Relaxed crystal structures

WS2 (R3m), relaxed in vdW-DF-cx:
{"group": "R3m", "cell": {"a": 3.156, "c": 18.486}, "sites": [["W", "3a", 0, 0, 0], ["S", "3a", 0, 0, 0.2482], ["S", "3a", 0, 0, 0.4185]]}

WOS (R3m), relaxed in r2SCAN+D4:
{"group": "R3m", "cell": {"a": 2.983, "c": 16.863}, "sites": [["W", "3a", 0, 0, 0], ["O", "3a", 0, 0, 0.2641], ["S", "3a", 0, 0, 0.4296]]}

WO2 (R3m), relaxed in r2SCAN+D4:
{"group": "R3m", "cell": {"a": 2.812, "c": 15.092}, "sites": [["W", "3a", 0, 0, 0], ["O", "3a", 0, 0, 0.2522], ["O", "3a", 0, 0, 0.4145]]}

W4TeS7 (R3m), relaxed in r2SCAN+D4:
{"group": "R3m", "cell": {"a": 6.419, "c": 19.669}, "sites": [["W", "3a", 0, 0, 0], ["W", "9b", 0.5023, 0.4977, -0.0002], ["Te", "3a", 0, 0, 0.2342], ["S", "9b", 0.5002, 0.4998, 0.2546], ["S", "3a", 0, 0, 0.4097], ["S", "9b", 0.5001, 0.4999, 0.4122]]}

WS2 (P-62c), relaxed in r2SCAN+D4:
{"group": "P-62c", "cell": {"a": 8.391, "c": 13.078}, "sites": [["W", "2c", "1/3", "2/3", 0.25], ["W", "6h", 0.4766, 0.0955, 0.25], ["W", "6h", 0.7614, 0.9516, 0.25], ["S", "4f", "1/3", "2/3", 0.6304], ["S", "12i", 0.8101, 0.7613, 0.1309], ["S", "12i", 0.0957, 0.6193, 0.1305]]}

WS2 (P-62c), relaxed in r2SCAN+D4:
{"group": "P-62c", "cell": {"a": 11.435, "c": 13.078}, "sites": [["W", "2c", "1/3", "2/3", 0.25], ["W", "6h", 0.41, 0.9742, 0.25], ["W", "6h", 0.4873, 0.2816, 0.25], ["W", "6h", 0.6409, 0.8973, 0.25], ["W", "6h", 0.8721, 0.8205, 0.25], ["S", "4f", "1/3", "2/3", 0.6303], ["S", "12i", 0.7437, 0.6414, 0.1305], ["S", "12i", 0.8202, 0.9481, 0.1307], ["S", "12i", 0.9738, 0.5638, 0.1311], ["S", "12i", 0.2054, 0.4875, 0.1305]]}
